Relaxed point defects in SmSrInS3Se (Pnma)

Each is one defect in a periodic cell, named by the atoms that it adds and removes. Nearby atoms may have rearranged, and its site needn't be the most stable one. Unless it was free, the lattice is the bulk crystal's, which may come from another functional.

Sm in place of one S atom (In12S35Se12Sm13Sr12, charge +3), relaxed in r2SCAN+rVV10:
84
Lattice="11.6251 0 0 0 11.8292 0 0 0 14.6277" pbc="T T T"
Se 1.753 2.945 0.194
Se 1.649 6.868 0.245
Se 1.666 10.826 0.206
Sr 7.214 0.853 1.189
Sr 7.102 4.946 1.401
S 4.87 6.837 1.388
S 5.015 2.793 1.528
Sr 7.008 8.822 1.542
S 4.92 10.901 1.467
In 10.972 2.929 1.576
In 10.935 10.786 1.632
In 10.983 6.926 1.684
Sm 2.937 0.933 2.155
Sm 3.067 8.83 2.247
Sm 3.04 4.894 2.256
S 8.749 6.871 2.895
S 8.649 10.829 2.932
S 0.147 0.961 3.006
S 8.482 2.82 2.977
S 0.124 4.86 2.98
S 0.215 8.893 3.037
S 3.018 2.888 4.233
S 2.89 6.869 4.24
Sm 5.814 2.558 4.302
S 6.194 5.084 4.263
S 3.01 10.829 4.279
S 6.13 8.739 4.403
Sm 9.451 0.914 4.824
Sm 9.004 4.889 4.949
Sm 9.045 8.867 4.925
In 5.081 6.822 5.728
Sr 1.436 0.971 5.813
S 10.882 2.978 5.826
Sr 1.264 4.943 5.774
Sr 1.361 8.8 5.844
In 5.051 10.466 5.841
S 10.698 6.898 5.887
S 10.877 10.764 5.917
Se 7.711 2.276 6.666
In 4.911 3.309 7.013
Se 7.551 10.549 7.074
Se 7.447 6.464 7.239
Se 4.148 0.629 7.376
Se 3.611 5.492 7.566
Se 4.06 8.801 7.609
S 0.917 1.002 8.688
Sr 10.255 2.928 8.667
S 0.851 8.923 8.733
In 6.589 0.836 8.842
S 0.709 4.934 8.764
Sr 10.275 6.932 8.764
Sr 10.343 10.864 8.781
In 6.47 8.885 8.987
In 6.547 5.182 9.374
Sm 2.693 10.851 9.614
S 5.348 3.033 9.721
Sm 2.343 3.045 9.816
Sm 2.444 6.954 9.791
S 8.717 1.025 10.24
S 8.696 8.845 10.285
S 5.595 10.869 10.313
S 8.801 4.908 10.367
S 5.406 7.063 10.386
S 11.481 2.958 11.578
S 11.41 6.912 11.608
S 11.321 10.878 11.629
S 2.952 0.991 11.68
S 2.907 4.957 11.771
S 2.877 8.951 11.753
Sm 8.48 10.83 12.24
Sm 8.646 2.958 12.366
Sm 8.568 6.932 12.391
In 0.711 0.968 12.909
In 0.617 8.904 12.931
S 6.733 1.057 13.04
In 0.654 4.954 12.98
Sr 4.577 2.973 13.13
S 6.734 4.902 13.126
Sr 4.588 10.862 13.144
Sr 4.551 6.943 13.162
S 6.751 8.891 13.275
Se 10 1.023 14.419
Se 9.935 4.887 14.4
Se 9.942 8.883 14.403

Sm in place of one S atom (In12S35Se12Sm13Sr12, charge +5), relaxed in r2SCAN+rVV10:
84
Lattice="11.6251 0 0 0 11.8292 0 0 0 14.6277" pbc="T T T"
Se 1.954 3.356 0.183
Se 1.766 6.895 0.247
Se 1.947 10.431 0.178
Sr 7.232 0.988 1.394
S 5.074 2.948 1.391
Sr 7.196 4.948 1.403
S 5.009 6.903 1.38
Sr 7.194 8.857 1.4
S 5.07 10.861 1.384
In 11.056 6.894 1.672
In 10.94 3.17 1.819
In 10.937 10.621 1.818
Sm 3.328 4.95 2.392
Sm 3.33 8.854 2.391
S 0.496 0.978 2.462
Sm 3.55 0.989 2.505
S 8.814 6.902 2.913
S 8.721 2.933 2.953
S 0.421 4.991 3.022
S 0.415 8.8 3.023
S 8.72 10.872 2.953
S 6.069 4.995 4.18
S 6.071 8.812 4.178
S 5.935 0.985 4.312
S 2.95 2.955 4.435
S 2.963 6.902 4.422
S 2.95 10.849 4.434
Sm 8.788 0.987 5.046
Sm 8.884 4.985 4.981
Sm 8.888 8.813 4.975
Sr 1.086 0.986 5.487
In 5.234 3.117 5.515
In 5.232 10.686 5.519
In 5.174 6.906 5.629
S 10.652 2.947 5.749
S 10.652 10.852 5.747
Sr 1.251 4.943 5.806
Sr 1.251 8.86 5.803
S 10.656 6.898 5.933
Se 7.437 6.909 7.01
Se 7.417 2.873 7.082
Se 7.414 10.943 7.089
Se 4.128 4.792 7.492
Se 4.128 9.003 7.492
Se 1.084 0.99 8.563
Sr 10.283 3.126 8.58
S 0.943 4.998 8.641
S 0.942 8.794 8.636
Sr 10.285 10.671 8.579
Sr 10.371 6.898 8.833
In 6.704 0.987 9.01
In 6.366 4.941 8.972
In 6.363 8.865 8.98
Sm 2.723 6.897 9.567
Sm 2.691 3.171 9.703
Sm 2.669 10.63 9.713
S 8.581 4.938 10.128
S 8.585 8.862 10.132
S 8.973 0.981 10.212
S 5.475 2.83 10.178
S 5.456 10.978 10.167
S 5.481 6.9 10.274
S 11.263 3.537 11.342
S 11.289 10.278 11.334
Sm 0.033 0.996 11.359
S 2.956 4.984 11.674
S 11.314 6.9 11.705
S 2.956 8.807 11.671
S 2.673 0.986 11.859
Sm 8.477 6.9 12.204
Sm 8.607 3.05 12.274
Sm 8.621 10.747 12.281
In 0.741 5.049 13.023
In 0.738 8.748 13.02
S 6.938 0.98 13.143
Sr 4.661 2.94 13.095
S 6.784 4.929 13.142
Sr 4.596 6.899 13.143
S 6.783 8.871 13.136
Sr 4.661 10.857 13.088
Se 10.242 0.986 13.97
In 1.238 0.981 14.367
Se 10.017 4.833 14.49
Se 10.01 8.965 14.481

Sm in place of one S atom (In12S35Se12Sm13Sr12, charge +2, atomic moments summing to 0.6 μB), loosely relaxed in r2SCAN+rVV10:
84
Lattice="11.6251 0 0 0 11.8292 0 0 0 14.6277" pbc="T T T"
Se 1.74 2.938 0.219
Se 1.639 6.862 0.246
Se 1.648 10.824 0.214
Sr 7.186 0.836 1.286
Sr 7.118 4.966 1.417
S 4.858 6.845 1.394
S 4.899 10.856 1.424
S 4.988 2.827 1.533
In 10.946 2.931 1.599
Sr 7.022 8.799 1.575
In 10.985 6.907 1.689
In 10.948 10.79 1.658
Sm 2.921 0.897 2.185
Sm 3.036 8.849 2.25
Sm 3.02 4.929 2.266
S 8.781 6.867 2.91
S 8.703 10.798 2.934
S 0.087 0.991 3.032
S 8.473 2.84 3.023
S 0.147 4.85 3.008
S 0.218 8.87 3.04
S 2.932 10.822 4.203
Sm 5.799 2.722 4.252
S 2.999 2.903 4.258
S 6.204 5.26 4.285
S 2.897 6.884 4.277
S 6.195 8.874 4.43
In 5.56 11.301 4.808
Sm 9.212 0.888 4.958
Sm 9.002 4.925 4.988
Sm 9.069 8.857 4.969
In 5.086 7.038 5.723
Sr 1.404 0.941 5.804
Sr 1.292 4.916 5.822
S 10.799 2.936 5.88
S 10.756 6.893 5.919
Sr 1.409 8.851 5.857
S 10.888 10.794 5.884
Se 7.547 2.635 6.769
Se 7.707 10.649 7.129
In 4.755 2.912 7.16
Se 7.492 6.636 7.221
Se 4.209 0.355 7.326
Se 3.892 5.33 7.545
Se 4.064 8.749 7.69
S 0.961 0.99 8.687
Sr 10.303 2.933 8.735
S 0.886 8.887 8.749
S 0.798 4.934 8.754
Sr 10.313 6.915 8.798
Sr 10.383 10.84 8.787
In 6.609 0.707 8.857
In 6.48 8.867 8.913
In 6.494 5.125 9.215
Sm 2.727 10.809 9.613
Sm 2.598 6.946 9.705
S 5.348 2.932 9.783
Sm 2.336 3.008 9.896
S 8.724 1.016 10.253
S 8.743 4.866 10.322
S 8.706 8.852 10.285
S 5.557 7.006 10.443
S 5.617 10.801 10.36
S 11.48 2.946 11.608
S 11.351 6.871 11.642
S 11.321 10.873 11.641
S 2.936 0.947 11.715
S 2.918 4.961 11.777
S 2.864 8.898 11.753
Sm 8.494 6.914 12.324
Sm 8.477 10.809 12.259
Sm 8.609 2.942 12.377
In 0.591 8.876 12.911
In 0.693 0.944 12.958
In 0.659 4.95 13.001
S 6.72 1.031 13.097
Sr 4.558 2.943 13.147
Sr 4.576 10.823 13.145
S 6.713 4.863 13.156
Sr 4.55 6.927 13.171
S 6.747 8.873 13.305
Se 9.962 1.02 14.411
Se 9.93 4.854 14.413
Se 9.941 8.865 14.399

Sm in place of one S atom (In12S35Se12Sm13Sr12, charge +4, atomic moments summing to 0.6 μB), relaxed in r2SCAN+rVV10:
84
Lattice="11.6251 0 0 0 11.8292 0 0 0 14.6277" pbc="T T T"
Se 1.75 2.948 0.198
Se 1.661 10.826 0.216
Se 1.643 6.873 0.252
Sr 7.22 0.85 1.164
Sr 7.106 4.959 1.386
S 4.864 6.848 1.391
S 5.01 2.799 1.507
Sr 7.012 8.828 1.531
S 4.915 10.913 1.477
In 10.974 2.937 1.571
In 10.928 10.791 1.634
In 10.982 6.915 1.689
Sm 2.921 0.931 2.148
Sm 3.059 8.835 2.241
Sm 3.032 4.909 2.254
S 8.746 6.876 2.893
S 8.643 10.84 2.929
S 0.114 0.972 3.019
S 8.461 2.817 2.974
S 0.12 4.855 2.996
S 0.198 8.892 3.037
Sm 5.787 2.586 4.22
S 6.167 5.094 4.249
S 3.03 2.894 4.251
S 2.888 6.88 4.251
S 3.001 10.84 4.285
S 6.162 8.754 4.393
Sm 9.396 0.919 4.837
Sm 8.987 4.902 4.948
Sm 9.064 8.87 4.912
In 5.088 6.856 5.691
Sr 1.41 0.979 5.812
Sr 1.266 4.93 5.778
Sr 1.344 8.812 5.833
In 5.051 10.473 5.799
S 10.829 2.97 5.858
S 10.702 6.891 5.885
S 10.862 10.783 5.917
Se 7.59 2.465 6.652
Se 7.523 10.658 7.048
In 4.933 3.174 7.133
Se 7.439 6.534 7.234
Se 4.153 0.637 7.381
Se 3.734 5.396 7.509
Se 4.067 8.804 7.585
S 0.913 0.992 8.692
Sr 10.277 2.941 8.703
S 0.754 4.936 8.746
S 0.868 8.9 8.73
Sr 10.292 6.926 8.764
Sr 10.354 10.843 8.783
In 6.606 0.774 8.916
In 6.478 8.875 8.97
In 6.569 5.195 9.37
S 5.381 3.01 9.741
Sm 2.658 10.835 9.659
Sm 2.479 6.932 9.775
Sm 2.323 3.019 9.858
S 8.738 1.014 10.235
S 8.694 8.846 10.272
S 5.551 10.825 10.312
S 8.813 4.909 10.365
S 5.4 7.057 10.376
S 11.49 2.957 11.587
S 11.416 6.904 11.603
S 11.357 10.868 11.613
S 2.958 0.981 11.7
S 2.911 4.953 11.774
S 2.874 8.922 11.757
Sm 8.514 10.817 12.257
Sm 8.649 2.958 12.375
Sm 8.581 6.933 12.394
In 0.713 0.958 12.921
In 0.617 8.89 12.936
S 6.739 1.044 13.012
In 0.656 4.96 12.99
Sr 4.584 2.967 13.135
S 6.74 4.898 13.113
Sr 4.562 6.937 13.164
Sr 4.588 10.845 13.154
S 6.762 8.889 13.265
Se 10.004 1.021 14.41
Se 9.937 4.883 14.406
Se 9.946 8.889 14.398

Sm in place of one S atom (In12S35Se12Sm13Sr12, charge +6, atomic moments summing to 0.7 μB), loosely relaxed in r2SCAN+rVV10:
84
Lattice="11.6251 0 0 0 11.8292 0 0 0 14.6277" pbc="T T T"
Se 2.005 3.345 0.159
Se 1.984 10.449 0.164
Se 1.753 6.903 0.254
Sr 7.234 0.989 1.38
S 5.09 2.945 1.408
Sr 7.2 4.949 1.396
S 5.019 6.906 1.392
Sr 7.2 8.861 1.395
S 5.085 10.864 1.399
In 11.064 6.897 1.684
In 10.92 3.185 1.898
In 10.924 10.608 1.89
S 0.469 0.984 2.434
Sm 3.342 4.949 2.398
Sm 3.339 8.859 2.398
Sm 3.557 0.99 2.497
S 8.824 6.902 2.901
S 8.687 2.937 2.973
S 0.447 5 3.03
S 0.437 8.792 3.034
S 8.692 10.876 2.971
S 6.047 4.997 4.188
S 6.06 8.81 4.187
S 5.928 0.988 4.306
S 2.932 2.961 4.431
S 2.94 6.904 4.427
S 2.94 10.849 4.431
Sm 8.768 0.987 5.04
Sm 8.858 4.991 4.985
Sm 8.87 8.815 4.976
Sr 1.087 0.987 5.476
In 5.205 3.112 5.505
In 5.218 10.696 5.506
In 5.139 6.909 5.633
S 10.644 2.951 5.714
S 10.649 10.853 5.713
Sr 1.235 4.948 5.819
Sr 1.247 8.864 5.814
S 10.637 6.899 5.95
Se 7.397 6.894 7.031
Se 7.378 2.875 7.077
Se 7.401 10.946 7.076
Se 4.076 4.806 7.519
Se 4.114 8.995 7.504
Se 1.077 0.979 8.534
Sr 10.262 3.084 8.523
Sr 10.286 10.695 8.53
S 0.935 5.001 8.711
S 0.951 8.765 8.67
Sr 10.367 6.904 8.849
In 6.681 0.984 9.019
In 6.37 4.914 8.957
In 6.375 8.885 8.951
Sm 2.807 6.903 9.573
Sm 2.662 10.643 9.735
Sm 2.671 3.126 9.754
S 8.614 4.901 10.108
S 8.609 8.897 10.105
S 8.976 0.985 10.211
S 5.475 2.829 10.195
S 5.467 10.971 10.187
S 5.59 6.901 10.307
S 11.432 3.554 11.201
S 11.374 10.25 11.244
Sm 0.01 0.977 11.359
S 2.969 5.008 11.673
S 2.961 8.789 11.673
S 11.224 6.895 11.775
S 2.667 0.975 11.859
Sm 8.369 6.903 12.108
Sm 8.591 3.074 12.261
Sm 8.599 10.73 12.268
S 6.958 0.987 13.124
Sr 4.668 2.943 13.111
S 6.782 4.924 13.145
In 0.769 5.058 13.058
In 0.754 8.743 13.053
S 6.777 8.878 13.141
Sr 4.661 10.856 13.107
Sr 4.587 6.902 13.171
Se 10.257 1.002 13.877
In 1.242 0.986 14.396
Se 10.053 4.734 14.489
Se 10.039 9.059 14.493

Sm in place of one Se atom (In12S36Se11Sm13Sr12, charge +1), loosely relaxed in r2SCAN+rVV10:
84
Lattice="11.6251 0 0 0 11.8292 0 0 0 14.6277" pbc="T T T"
Se 1.631 3.013 0.216
Se 1.587 10.831 0.225
Se 1.595 6.924 0.273
S 4.864 10.88 1.252
S 4.899 2.98 1.398
Sr 7.096 4.96 1.445
S 4.888 6.895 1.352
Sr 7.008 1.001 1.52
Sr 7.017 8.901 1.514
In 10.887 3.027 1.711
In 10.896 10.828 1.739
In 10.921 6.933 1.784
Sm 2.999 0.962 2.084
Sm 2.982 4.976 2.114
Sm 3.049 8.877 2.194
S 0.196 1.024 2.871
S 8.658 2.958 2.978
S 8.675 6.942 2.966
S 0.206 8.886 3.026
S 8.653 10.894 2.99
S 0.139 4.955 3.064
S 2.718 2.98 4.058
S 2.733 10.839 4.069
S 6.237 5.093 4.232
S 2.867 6.86 4.19
S 6.027 9.002 4.312
S 6.008 1.012 4.61
In 5.004 3.18 4.956
Sm 9.019 4.943 5.034
Sm 8.831 1.051 5.133
Sm 8.861 8.927 5.064
In 5.156 6.974 5.435
Sr 1.2 0.97 5.54
Sr 1.34 4.955 5.842
Sr 1.266 8.892 5.805
In 4.695 10.614 5.822
S 10.788 2.961 5.913
S 10.72 6.952 5.929
S 10.689 10.913 5.916
Se 7.496 6.74 7.107
Se 7.667 2.869 7.212
Se 7.56 10.67 7.19
Se 4.115 4.119 7.269
Se 3.921 8.146 7.385
Sm 5.126 1.184 7.668
S 2.021 1.038 8.238
S 0.949 5.043 8.741
S 0.85 8.915 8.745
Sr 10.399 3.052 8.776
In 6.427 4.825 8.848
Sr 10.269 6.929 8.808
In 6.345 8.795 8.841
Sr 10.255 10.766 8.766
In 7.046 0.871 9.773
Sm 2.601 6.985 9.78
Sm 2.569 3.107 9.894
S 5.01 10.759 9.856
Sm 2.331 10.842 9.998
S 5.298 2.945 10.195
S 5.49 6.808 10.203
S 8.679 4.887 10.278
S 8.603 8.926 10.302
S 9.344 1.007 10.588
S 11.556 3.018 11.583
S 11.365 6.935 11.632
S 11.515 10.831 11.623
S 2.863 1.045 11.859
S 2.929 5.042 11.855
S 2.888 8.815 11.87
Sm 8.544 6.908 12.298
Sm 8.728 3.032 12.439
Sm 8.751 10.792 12.487
S 6.833 0.97 12.991
In 0.674 5.001 13.008
Sr 4.672 10.85 12.967
In 0.645 1.023 13.082
Sr 4.644 2.984 13.121
Sr 4.689 6.926 13.118
In 0.649 8.845 13.06
S 6.792 4.908 13.179
S 6.793 8.912 13.189
Se 9.915 1.027 14.429
Se 9.947 4.95 14.415
Se 9.92 8.871 14.444

Sm in place of one Se atom (In12S36Se11Sm13Sr12, charge +3), loosely relaxed in r2SCAN+rVV10:
84
Lattice="11.6251 0 0 0 11.8292 0 0 0 14.6277" pbc="T T T"
Se 1.61 2.982 0.161
Se 1.617 6.89 0.219
Se 1.631 10.79 0.163
S 4.881 6.889 1.327
S 4.868 2.906 1.362
Sr 7.103 8.822 1.441
S 4.889 10.803 1.434
Sr 7.026 4.895 1.504
Sr 6.983 0.955 1.662
In 10.902 2.975 1.732
In 10.891 10.771 1.696
In 10.965 6.864 1.76
Sm 2.988 0.992 2.113
Sm 2.987 8.806 2.129
Sm 3.056 4.927 2.217
S 0.211 0.946 2.85
S 8.718 6.83 2.934
S 8.675 2.908 2.992
S 0.228 4.902 3.01
S 0.167 8.849 3.04
S 8.68 10.823 2.978
S 2.73 2.949 4.1
S 2.73 10.807 4.095
S 2.885 6.927 4.238
S 6.256 8.606 4.229
S 6.049 4.753 4.306
S 6.018 0.859 4.66
Sm 9.045 8.837 4.995
In 5.01 10.498 4.969
Sm 8.862 0.922 5.123
Sm 8.871 4.854 5.056
In 5.146 6.743 5.458
Sr 1.196 0.995 5.555
In 4.713 3.122 5.774
Sr 1.267 4.895 5.814
Sr 1.325 8.851 5.838
S 10.697 2.892 5.931
S 10.735 6.84 5.898
S 10.787 10.854 5.915
Se 7.524 6.938 7.063
Se 7.668 10.784 7.135
Se 7.521 2.991 7.196
Se 4.156 9.59 7.333
Se 3.967 5.461 7.451
Sm 5.4 0.821 7.596
S 2.398 1.028 8.121
S 0.808 4.904 8.738
S 0.893 8.831 8.723
Sr 10.17 3.041 8.766
In 6.47 5.031 8.809
Sr 10.282 6.897 8.786
In 6.512 8.889 8.776
Sr 10.274 10.776 8.764
Sm 2.59 6.873 9.693
S 5.169 2.929 9.818
Sm 2.51 10.762 9.827
Sm 2.331 3.01 9.95
S 5.356 10.936 10.082
S 5.502 6.997 10.172
S 8.63 4.913 10.314
S 8.681 8.913 10.289
S 8.892 1.004 10.483
In 6.482 1.134 10.734
S 11.509 2.919 11.532
S 11.536 10.891 11.495
S 11.369 6.895 11.607
S 2.892 0.972 11.805
S 2.928 5.028 11.765
S 2.947 8.804 11.756
Sm 8.53 6.922 12.308
Sm 8.77 3.063 12.507
Sm 8.759 10.77 12.457
In 0.685 8.851 12.937
In 0.667 4.964 12.99
In 0.655 0.971 13.075
Sr 4.69 6.921 13.082
S 6.734 1.049 13.198
Sr 4.512 3.043 13.16
S 6.771 4.88 13.172
S 6.781 8.963 13.167
Sr 4.538 10.803 13.183
Se 9.895 0.971 14.406
Se 9.957 4.941 14.409
Se 9.981 8.874 14.372

Sm in place of one Se atom (In12S36Se11Sm13Sr12, charge +5), relaxed in r2SCAN+rVV10:
84
Lattice="11.6251 0 0 0 11.8292 0 0 0 14.6277" pbc="T T T"
Se 1.63 2.986 0.164
Se 1.617 6.881 0.229
Se 1.629 10.808 0.162
S 4.858 6.911 1.297
Sr 7.062 4.933 1.43
Sr 7.069 8.871 1.434
S 4.871 2.946 1.451
S 4.862 10.855 1.459
Sr 6.979 0.983 1.633
In 10.884 2.985 1.703
In 10.998 6.885 1.747
In 10.899 10.821 1.702
Sm 2.977 1 2.126
Sm 3.049 4.977 2.224
Sm 2.996 8.823 2.165
S 0.206 0.997 2.89
S 8.736 6.897 2.872
S 8.648 2.923 2.988
S 0.196 4.892 3.034
S 0.162 8.888 3.031
S 8.663 10.882 2.981
S 2.717 10.839 4.149
S 2.823 2.976 4.24
S 6.136 5.128 4.196
S 6.209 8.687 4.217
S 2.878 6.924 4.297
S 5.881 0.947 4.877
Sm 8.952 4.937 4.953
Sm 9.004 8.882 4.961
Sm 8.88 0.973 5.111
In 4.927 10.474 5.138
In 5.014 3.355 5.351
Sr 1.174 1.013 5.609
In 5.059 6.931 5.668
Sr 1.242 4.929 5.826
Sr 1.254 8.882 5.825
S 10.706 6.896 5.901
S 10.737 10.899 5.948
S 10.672 2.918 5.972
Se 7.4 3.044 7.009
Se 7.486 6.894 7.078
Se 7.575 10.739 7.087
Se 4.146 9.099 7.342
Se 4.085 4.934 7.421
Sm 5.543 0.875 7.718
S 2.743 0.968 8.011
S 0.794 4.888 8.726
S 0.835 8.849 8.72
Sr 10.115 3.047 8.783
Sr 10.265 6.888 8.788
In 6.547 8.82 8.84
Sr 10.179 10.737 8.777
In 6.496 5.03 8.875
Sm 2.539 6.866 9.669
S 5.285 2.89 9.875
Sm 2.423 3.013 9.858
Sm 2.45 10.74 9.852
S 5.314 10.874 9.983
S 5.398 6.947 10.122
S 8.63 4.915 10.314
S 8.666 8.867 10.322
S 8.825 0.976 10.462
In 6.419 1.005 10.854
S 11.526 2.891 11.485
S 11.54 10.899 11.48
S 11.417 6.882 11.585
S 2.941 4.984 11.717
S 2.933 8.783 11.727
S 2.918 0.972 11.758
Sm 8.578 6.896 12.359
Sm 8.771 3.032 12.502
Sm 8.767 10.749 12.488
In 0.683 8.846 12.942
In 0.678 0.981 13.048
In 0.689 4.932 12.95
Sr 4.682 6.891 13.049
S 6.77 4.85 13.136
S 6.777 8.932 13.147
Sr 4.49 3.023 13.216
Sr 4.502 10.759 13.212
S 6.72 0.99 13.263
Se 9.92 0.972 14.417
Se 9.983 4.918 14.382
Se 9.99 8.864 14.368

Sm in place of one Se atom (In12S36Se11Sm13Sr12, charge -1), loosely relaxed in r2SCAN+rVV10:
84
Lattice="11.6251 0 0 0 11.8292 0 0 0 14.6277" pbc="T T T"
Se 1.631 2.976 0.233
Se 1.641 10.761 0.219
Se 1.616 6.867 0.294
S 4.863 2.939 1.24
Sr 7.08 0.975 1.407
S 4.905 6.866 1.416
S 4.901 10.841 1.359
Sr 7.029 4.887 1.527
Sr 7.034 8.854 1.529
In 10.962 2.997 1.656
In 10.953 10.737 1.694
In 10.934 6.878 1.768
Sm 3.05 0.983 2.158
Sm 3.065 8.846 2.233
Sm 3.073 4.89 2.257
S 0.185 0.957 2.871
S 8.762 2.935 2.866
S 8.678 6.896 2.946
S 8.724 10.797 2.902
S 0.232 8.818 3.038
S 0.201 4.916 3.056
S 2.773 10.815 4.083
S 6.326 1.077 4.164
S 2.879 2.924 4.165
S 2.901 6.895 4.251
S 6.046 8.907 4.339
S 6.153 4.766 4.363
Sm 8.972 0.923 4.913
Sm 9.034 4.88 4.937
Sm 8.936 8.864 5.062
In 5.243 6.81 5.433
In 5.084 11.034 5.41
Sr 1.267 0.948 5.54
In 5.126 2.755 5.806
Sr 1.349 4.883 5.817
S 10.779 2.854 5.889
S 10.735 6.864 5.923
Sr 1.346 8.842 5.863
S 10.809 10.805 5.858
Se 7.454 7.17 7.141
Se 7.71 10.881 7.074
Se 7.826 3.447 7.192
Se 4.032 5.517 7.385
Se 3.808 9.245 7.844
Sm 4.449 0.503 8.088
S 1.628 0.911 8.416
S 0.881 4.966 8.725
Sr 10.341 10.783 8.729
Sr 10.403 3.025 8.777
Sr 10.17 6.827 8.785
S 0.726 8.72 8.795
In 7.141 1.259 8.896
In 6.305 4.98 8.866
In 6.33 8.991 8.922
Sm 2.711 6.913 9.626
S 4.974 2.959 9.882
Sm 2.296 3.034 10.042
Sm 2.323 10.564 10.085
S 8.615 4.831 10.335
S 5.58 6.938 10.33
S 8.636 8.934 10.278
S 5.319 10.922 10.314
S 9.101 1.003 10.415
S 11.478 2.967 11.643
S 11.263 6.883 11.649
S 11.449 10.804 11.604
S 2.859 5.044 11.837
S 2.826 0.934 11.875
S 2.879 8.695 11.913
Sm 8.458 6.901 12.266
Sm 8.668 2.977 12.438
Sm 8.574 10.814 12.363
Sr 4.64 2.955 12.963
In 0.624 5.003 13.039
In 0.587 8.785 13.039
In 0.638 0.946 13.108
S 6.783 1.02 13.081
Sr 4.601 10.824 13.139
S 6.763 4.874 13.215
Sr 4.647 6.853 13.189
S 6.734 8.892 13.241
Se 9.917 0.93 14.349
Se 9.913 4.918 14.422
Se 9.888 8.876 14.402

Sm in place of one Se atom (In12S36Se11Sm13Sr12, charge +2, atomic moments summing to 0.6 μB), relaxed in r2SCAN+rVV10:
84
Lattice="11.6251 0 0 0 11.8292 0 0 0 14.6277" pbc="T T T"
Se 1.608 2.965 0.178
Se 1.61 6.885 0.244
Se 1.633 10.793 0.181
S 4.876 2.913 1.312
S 4.891 6.895 1.329
Sr 7.099 8.833 1.447
S 4.9 10.818 1.401
Sr 7.027 4.898 1.515
Sr 6.998 0.963 1.6
In 10.899 2.975 1.733
In 10.895 10.771 1.699
In 10.953 6.872 1.783
Sm 3.003 1 2.101
Sm 3 8.815 2.128
Sm 3.062 4.928 2.207
S 0.209 0.947 2.853
S 8.699 6.846 2.95
S 8.668 2.909 2.996
S 0.239 4.904 3.002
S 8.677 10.83 2.975
S 0.167 8.856 3.051
S 2.741 2.953 4.085
S 2.744 10.818 4.085
S 2.87 6.931 4.21
S 6.229 8.667 4.23
S 6.034 4.789 4.306
S 6.044 0.914 4.623
Sm 9.027 8.844 5.017
In 5.018 10.577 5.012
Sm 8.859 0.913 5.119
Sm 8.85 4.863 5.077
Sr 1.199 0.998 5.545
In 5.141 6.796 5.453
In 4.72 3.144 5.791
Sr 1.26 4.897 5.804
Sr 1.332 8.849 5.838
S 10.688 2.884 5.929
S 10.728 6.844 5.912
S 10.794 10.848 5.916
Se 7.517 6.993 7.079
Se 7.533 3.063 7.211
Se 7.668 10.834 7.155
Se 4.138 9.583 7.32
Se 3.942 5.545 7.413
Sm 5.339 0.814 7.663
S 2.338 0.995 8.134
S 0.822 4.885 8.735
S 0.909 8.791 8.729
Sr 10.189 3.034 8.77
In 6.42 5.03 8.814
Sr 10.272 6.874 8.795
In 6.473 8.926 8.801
Sr 10.304 10.741 8.766
Sm 2.597 6.841 9.717
Sm 2.534 10.731 9.832
S 5.087 3.033 9.893
Sm 2.326 2.979 9.96
S 5.499 6.996 10.183
S 5.317 10.86 10.157
S 8.613 4.891 10.318
S 8.671 8.892 10.286
In 6.634 1.127 10.439
S 9.09 0.972 10.517
S 11.541 10.838 11.528
S 11.507 2.934 11.567
S 11.363 6.877 11.613
S 2.876 0.945 11.812
S 2.892 5.008 11.802
S 2.929 8.78 11.782
Sm 8.539 6.9 12.313
Sm 8.749 10.755 12.444
Sm 8.771 3.045 12.5
S 6.756 1.037 13.019
In 0.655 4.957 13.018
In 0.679 8.82 12.964
In 0.649 0.955 13.069
Sr 4.554 3.007 13.087
Sr 4.681 6.896 13.09
Sr 4.572 10.801 13.147
S 6.778 4.878 13.189
S 6.782 8.927 13.175
Se 9.884 0.952 14.422
Se 9.945 4.932 14.43
Se 9.964 8.856 14.393

Sm in place of one Se atom (In12S36Se11Sm13Sr12, charge +4, atomic moments summing to 0.6 μB), relaxed in r2SCAN+rVV10:
84
Lattice="11.6251 0 0 0 11.8292 0 0 0 14.6277" pbc="T T T"
Se 1.628 2.983 0.164
Se 1.626 6.888 0.229
Se 1.633 10.803 0.157
S 4.868 6.899 1.316
S 4.863 2.933 1.416
Sr 7.077 8.854 1.432
S 4.87 10.834 1.434
Sr 7.035 4.917 1.482
Sr 6.968 0.973 1.655
In 10.896 2.983 1.707
In 10.991 6.881 1.747
In 10.902 10.803 1.691
Sm 2.993 0.99 2.142
Sm 3.054 4.959 2.235
Sm 3.013 8.818 2.18
S 0.212 0.975 2.873
S 8.728 6.874 2.889
S 8.661 2.921 2.986
S 0.208 4.899 3.022
S 0.177 8.877 3.029
S 8.675 10.852 2.964
S 2.767 2.964 4.189
S 6.2 8.632 4.2
S 2.773 10.823 4.17
S 6.066 4.998 4.278
S 2.871 6.915 4.294
S 5.964 0.901 4.727
Sm 8.917 4.906 4.995
Sm 8.993 8.861 4.964
Sm 8.876 0.95 5.099
In 5.019 10.473 5.152
In 4.885 3.252 5.522
Sr 1.177 0.99 5.589
In 5.056 6.89 5.659
Sr 1.237 4.915 5.826
Sr 1.262 8.869 5.824
S 10.691 2.901 5.949
S 10.7 6.881 5.9
S 10.738 10.876 5.941
Se 7.51 3.061 7.092
Se 7.488 6.927 7.077
Se 7.564 10.764 7.067
Se 4.142 9.123 7.339
Se 3.994 5.109 7.525
Sm 5.53 0.968 7.631
S 2.676 1 8.021
S 0.778 4.907 8.732
S 0.837 8.854 8.717
Sr 10.144 3.044 8.778
Sr 10.265 6.893 8.791
In 6.53 8.846 8.839
Sr 10.182 10.745 8.769
In 6.49 5.038 8.856
Sm 2.575 6.875 9.647
Sm 2.422 3.042 9.845
Sm 2.464 10.756 9.824
S 5.273 2.915 9.873
S 5.306 10.906 9.955
S 5.458 6.964 10.17
S 8.634 4.914 10.321
S 8.665 8.883 10.315
S 8.846 0.981 10.47
In 6.433 1.021 10.811
S 11.527 2.903 11.494
S 11.541 10.897 11.481
S 11.396 6.891 11.594
S 2.913 0.983 11.745
S 2.936 5.006 11.722
S 2.942 8.796 11.718
Sm 8.557 6.9 12.348
Sm 8.767 3.045 12.501
Sm 8.767 10.756 12.485
In 0.692 8.845 12.935
In 0.68 0.984 13.042
In 0.685 4.943 12.954
Sr 4.674 6.903 13.069
S 6.721 1.001 13.237
Sr 4.492 3.03 13.191
S 6.769 4.859 13.17
S 6.772 8.948 13.151
Sr 4.505 10.778 13.19
Se 9.918 0.975 14.41
Se 9.978 4.926 14.384
Se 9.987 8.861 14.368
